Relaxed structures: BaSr11Ti2O16

A second Ba atom was put on Sr sites at different distances from the first, in Ba-doped Sr6TiO8. All runs used one cell of 30 atoms, in which the atoms and the lattice relaxed.

BaSr11Ti2O16 (Pmmm), relaxed in HSE06 (our DFT code):
{"group": "Pmmm", "cell": {"a": 7.066, "b": 7.155, "c": 10.08}, "sites": [["Ba", "1e", 0, 0.5, 0], ["O", "2q", 0, 0, 0.2036], ["O", "2r", 0, 0.5, 0.258], ["O", "2s", 0.5, 0, 0.2522], ["O", "2t", 0.5, 0.5, 0.2981], ["O", "4y", 0.2048, 0.1957, 0], ["O", "4z", 0.2988, 0.298, 0.5], ["Sr", "8A", 0.2504, 0.2488, 0.2521], ["Sr", "1b", 0.5, 0, 0], ["Sr", "1d", 0.5, 0, 0.5], ["Sr", "1g", 0, 0.5, 0.5], ["Ti", "1a", 0, 0, 0], ["Ti", "1h", 0.5, 0.5, 0.5]]}

BaSr11Ti2O16 (Pmmm), relaxed in PBEsol (our DFT code):
{"group": "Pmmm", "cell": {"a": 7.027, "b": 7.117, "c": 10.026}, "sites": [["Ba", "1e", 0, 0.5, 0], ["O", "2q", 0, 0, 0.2046], ["O", "2r", 0, 0.5, 0.2579], ["O", "2s", 0.5, 0, 0.2521], ["O", "2t", 0.5, 0.5, 0.2968], ["O", "4y", 0.2062, 0.197, 0], ["O", "4z", 0.2974, 0.2966, 0.5], ["Sr", "8A", 0.2504, 0.2489, 0.252], ["Sr", "1b", 0.5, 0, 0], ["Sr", "1d", 0.5, 0, 0.5], ["Sr", "1g", 0, 0.5, 0.5], ["Ti", "1a", 0, 0, 0], ["Ti", "1h", 0.5, 0.5, 0.5]]}

BaSr11Ti2O16 (Pmmm), relaxed in r2SCAN (our DFT code):
{"group": "Pmmm", "cell": {"a": 7.077, "b": 7.171, "c": 10.097}, "sites": [["Ba", "1e", 0, 0.5, 0], ["O", "2q", 0, 0, 0.204], ["O", "2r", 0, 0.5, 0.2581], ["O", "2s", 0.5, 0, 0.2522], ["O", "2t", 0.5, 0.5, 0.2974], ["O", "4y", 0.2056, 0.196, 0], ["O", "4z", 0.2982, 0.2975, 0.5], ["Sr", "8A", 0.2504, 0.2489, 0.252], ["Sr", "1b", 0.5, 0, 0], ["Sr", "1d", 0.5, 0, 0.5], ["Sr", "1g", 0, 0.5, 0.5], ["Ti", "1a", 0, 0, 0], ["Ti", "1h", 0.5, 0.5, 0.5]]}

BaSr11Ti2O16 (Pmmm), relaxed in SOGGA (VASP):
{"group": "Pmmm", "cell": {"a": 7.031, "b": 7.117, "c": 10.027}, "sites": [["Ba", "1e", 0, 0.5, 0], ["O", "2q", 0, 0, 0.2045], ["O", "2r", 0, 0.5, 0.2575], ["O", "2s", 0.5, 0, 0.2519], ["O", "2t", 0.5, 0.5, 0.2968], ["O", "4y", 0.2059, 0.1973, 0], ["O", "4z", 0.2974, 0.2967, 0.5], ["Sr", "8A", 0.2503, 0.249, 0.2518], ["Sr", "1b", 0.5, 0, 0], ["Sr", "1d", 0.5, 0, 0.5], ["Sr", "1g", 0, 0.5, 0.5], ["Ti", "1a", 0, 0, 0], ["Ti", "1h", 0.5, 0.5, 0.5]]}

BaSr5TiO8 (P1), close pair, relaxed in HSE06 (our DFT code):
30
Lattice="0.0271 5.0188 -5.0304 0.031 5.0825 5.0942 10.125 0.0582 0.0035" pbc="T T T"
O 0.027 5.01 -2.996
Sr 0.032 2.528 -2.483
O 2.567 2.527 -2.508
Sr 5.059 2.525 -2.478
O 7.58 2.549 -2.451
Sr 2.576 5.045 -2.499
Sr 7.597 5.066 -2.507
O 5.083 5.042 -2.009
Ti 0.028 0.019 0
O 2.078 0.033 0.005
O 8.115 0.096 0.001
O 0.042 2.052 -0.031
Sr 2.566 2.538 0.011
Sr 7.585 2.562 0.009
O 5.05 3.013 0.014
O 7.09 5.031 0.031
O 3.035 5.055 0.036
Ti 5.066 5.064 0.03
O 5.046 7.059 0.046
Sr 2.597 7.6 0.058
Ba 7.634 7.611 0.053
O 0.127 8.135 0.101
O 5.089 5.076 2.081
Ba 0.025 2.566 2.517
O 2.619 2.558 2.547
Sr 5.061 2.552 2.513
O 7.516 2.576 2.476
Sr 2.587 5.092 2.57
Sr 7.592 5.115 2.57
O 0.037 5.139 3.068

BaSr5TiO8 (P1), close pair, relaxed in PBEsol (our DFT code):
30
Lattice="0.0276 4.9907 -5.0021 0.032 5.0551 5.0667 10.0702 0.0598 0.0041" pbc="T T T"
O 10.095 5.04 -2.959
Sr 0.031 2.516 -2.47
O 2.551 2.514 -2.494
Sr 5.033 2.515 -2.464
Sr 2.562 5.018 -2.482
Sr 7.555 5.039 -2.495
O 7.54 2.535 -2.438
O 5.056 5.014 -2.016
Ti 0.029 0.02 0
O 2.077 0.035 0.005
O 8.058 0.096 0.001
O 0.041 2.057 -0.031
Sr 2.551 2.527 0.012
Sr 7.546 2.55 0.01
O 5.024 2.984 0.014
O 3.004 5.03 0.038
Ti 5.041 5.037 0.036
O 7.065 5.004 0.032
O 5.024 7.033 0.047
Sr 2.586 7.559 0.059
Ba 7.599 7.567 0.052
O 0.13 8.077 0.101
O 5.063 5.049 2.078
O 2.605 2.547 2.535
Sr 5.035 2.535 2.5
Ba 0.023 2.55 2.507
O 7.475 2.564 2.461
Sr 2.572 5.065 2.556
Sr 7.554 5.087 2.559
O 0.037 5.111 3.041

BaSr5TiO8 (P1), close pair, relaxed in r2SCAN (our DFT code):
30
Lattice="0.029 5.028 -5.038 0.0332 5.0951 5.1052 10.1434 0.0624 0.0038" pbc="T T T"
O 10.171 5.082 -2.991
Sr 0.032 2.535 -2.489
O 2.572 2.534 -2.512
Sr 5.07 2.529 -2.486
O 7.595 2.556 -2.454
Sr 2.581 5.057 -2.5
Sr 7.613 5.079 -2.513
O 5.094 5.054 -2.015
Ti 0.032 0.023 0.001
O 2.085 0.036 0.005
O 8.123 0.1 0.001
O 0.042 2.061 -0.032
Sr 2.571 2.547 0.012
Sr 7.6 2.57 0.01
O 5.061 3.017 0.016
O 7.108 5.04 0.033
O 3.031 5.068 0.038
Ti 5.079 5.074 0.03
O 5.058 7.079 0.049
Sr 2.605 7.617 0.061
Ba 7.657 7.626 0.055
O 0.135 8.149 0.106
O 5.101 5.09 2.094
Ba 0.025 2.576 2.524
Sr 5.072 2.561 2.522
O 7.528 2.584 2.478
O 2.626 2.566 2.553
Sr 2.593 5.105 2.575
Sr 7.609 5.129 2.58
O 0.038 5.154 3.071

BaSr5TiO8 (P1), close pair, relaxed in SOGGA (VASP):
30
Lattice="0.0265 4.9927 -5.0032 0.0312 5.0541 5.0647 10.0681 0.0577 0.0044" pbc="T T T"
O 10.092 5.044 -2.962
Sr 0.029 2.516 -2.473
O 2.548 2.514 -2.495
Sr 5.032 2.512 -2.473
Sr 2.558 5.019 -2.484
Sr 7.555 5.039 -2.496
O 7.54 2.534 -2.442
O 5.055 5.016 -2.012
Ti 0.027 0.019 0.001
O 2.077 0.034 0.005
O 8.056 0.09 0.002
O 0.038 2.056 -0.027
Sr 2.548 2.526 0.012
Sr 7.546 2.548 0.009
O 5.024 2.989 0.014
O 3.003 5.031 0.036
Ti 5.04 5.031 0.031
O 7.065 5.005 0.031
O 5.025 7.041 0.046
Ba 7.597 7.564 0.049
Sr 2.583 7.559 0.056
O 0.124 8.077 0.097
O 5.061 5.049 2.079
Ba 0.022 2.55 2.508
O 2.599 2.545 2.533
Sr 5.034 2.537 2.507
O 7.478 2.561 2.463
Sr 2.568 5.063 2.554
Sr 7.553 5.084 2.557
O 0.035 5.107 3.039

BaSr5TiO8 (P4/mmm), middle pair, relaxed in HSE06 (our DFT code):
{"group": "P4/mmm", "cell": {"a": 7.148, "c": 10.157}, "sites": [["Ba", "2f", 0, 0.5, 0], ["O", "2g", 0, 0, 0.2054], ["O", "2h", 0.5, 0.5, 0.2988], ["O", "4i", 0, 0.5, 0.2599], ["O", "4j", 0.1975, 0.1975, 0], ["O", "4k", 0.2992, 0.2992, 0.5], ["Sr", "2e", 0, 0.5, 0.5], ["Sr", "8r", 0.2491, 0.2491, 0.2545], ["Ti", "1a", 0, 0, 0], ["Ti", "1d", 0.5, 0.5, 0.5]]}

BaSr5TiO8 (P4/mmm), middle pair, relaxed in PBEsol (our DFT code):
{"group": "P4/mmm", "cell": {"a": 7.108, "c": 10.102}, "sites": [["Ba", "2f", 0, 0.5, 0], ["O", "2g", 0, 0, 0.2061], ["O", "2h", 0.5, 0.5, 0.2975], ["O", "4i", 0, 0.5, 0.2597], ["O", "4j", 0.199, 0.199, 0], ["O", "4k", 0.2979, 0.2979, 0.5], ["Sr", "2e", 0, 0.5, 0.5], ["Sr", "8r", 0.2492, 0.2492, 0.2542], ["Ti", "1a", 0, 0, 0], ["Ti", "1d", 0.5, 0.5, 0.5]]}

BaSr5TiO8 (P4/mmm), middle pair, relaxed in r2SCAN (our DFT code):
{"group": "P4/mmm", "cell": {"a": 7.163, "c": 10.174}, "sites": [["Ba", "2f", 0, 0.5, 0], ["O", "2g", 0, 0, 0.2057], ["O", "2h", 0.5, 0.5, 0.298], ["O", "4i", 0, 0.5, 0.26], ["O", "4j", 0.198, 0.198, 0], ["O", "4k", 0.2988, 0.2988, 0.5], ["Sr", "2e", 0, 0.5, 0.5], ["Sr", "8r", 0.2492, 0.2492, 0.2543], ["Ti", "1a", 0, 0, 0], ["Ti", "1d", 0.5, 0.5, 0.5]]}

BaSr5TiO8 (P4/mmm), middle pair, relaxed in SOGGA (VASP):
{"group": "P4/mmm", "cell": {"a": 7.108, "c": 10.099}, "sites": [["Ba", "2f", 0, 0.5, 0], ["O", "2g", 0, 0, 0.2059], ["O", "2h", 0.5, 0.5, 0.2974], ["O", "4i", 0, 0.5, 0.2591], ["O", "4j", 0.1992, 0.1992, 0], ["O", "4k", 0.2978, 0.2978, 0.5], ["Sr", "2e", 0, 0.5, 0.5], ["Sr", "8r", 0.2493, 0.2493, 0.2539], ["Ti", "1a", 0, 0, 0], ["Ti", "1d", 0.5, 0.5, 0.5]]}

BaSr5TiO8 (Immm), far pair, relaxed in HSE06 (our DFT code):
{"group": "Immm", "cell": {"a": 7.059, "b": 7.226, "c": 10.148}, "sites": [["Ba", "2d", 0, 0.5, 0], ["O", "4i", 0, 0, 0.2033], ["O", "4j", 0, 0.5, 0.2562], ["O", "8n", 0.2033, 0.1954, 0], ["Sr", "2b", 0, 0.5, 0.5], ["Sr", "8k", 0.25, 0.25, 0.25], ["Ti", "2a", 0, 0, 0]]}

BaSr5TiO8 (Immm), far pair, relaxed in PBEsol (our DFT code):
{"group": "Immm", "cell": {"a": 7.019, "b": 7.189, "c": 10.093}, "sites": [["Ba", "2d", 0, 0.5, 0], ["O", "4i", 0, 0, 0.2043], ["O", "4j", 0, 0.5, 0.2563], ["O", "8n", 0.2048, 0.1968, 0], ["Sr", "2b", 0, 0.5, 0.5], ["Sr", "8k", 0.25, 0.25, 0.25], ["Ti", "2a", 0, 0, 0]]}

BaSr5TiO8 (Immm), far pair, relaxed in r2SCAN (our DFT code):
{"group": "Immm", "cell": {"a": 7.069, "b": 7.247, "c": 10.164}, "sites": [["Ba", "2d", 0, 0.5, 0], ["O", "4i", 0, 0, 0.2039], ["O", "4j", 0, 0.5, 0.2564], ["O", "8n", 0.204, 0.1956, 0], ["Sr", "2b", 0, 0.5, 0.5], ["Sr", "8k", 0.25, 0.25, 0.25], ["Ti", "2a", 0, 0, 0]]}

BaSr5TiO8 (Immm), far pair, relaxed in SOGGA (VASP):
{"group": "Immm", "cell": {"a": 7.022, "b": 7.186, "c": 10.09}, "sites": [["Ba", "2d", 0, 0.5, 0], ["O", "4i", 0, 0, 0.2043], ["O", "4j", 0, 0.5, 0.256], ["O", "8n", 0.2046, 0.1972, 0], ["Sr", "2b", 0, 0.5, 0.5], ["Sr", "8k", 0.25, 0.25, 0.25], ["Ti", "2a", 0, 0, 0]]}
